Relaxed crystal structures

BaSiTe3 (P-1), relaxed in r2SCAN+rVV10:
{"group": "P-1", "cell": {"a": 5.687, "b": 7.865, "c": 8.111, "alpha": 79.79, "beta": 86.97, "gamma": 88.45}, "sites": [["Ba", "2i", 0.2344, 0.1646, 0.182], ["Si", "2i", 0.0003, 0.3271, 0.6556], ["Te", "2i", 0.2243, 0.608, 0.615], ["Te", "2i", 0.2399, 0.7026, 0.0779], ["Te", "2i", 0.2644, 0.0784, 0.6337]]}

PbSiTe3 (P-31m), relaxed in r2SCAN+rVV10:
{"group": "P-31m", "cell": {"a": 7.24, "c": 7.113}, "sites": [["Pb", "2c", "1/3", "2/3", 0], ["Si", "2e", 0, 0, 0.1657], ["Te", "6k", 0.3266, 0, 0.2859]]}
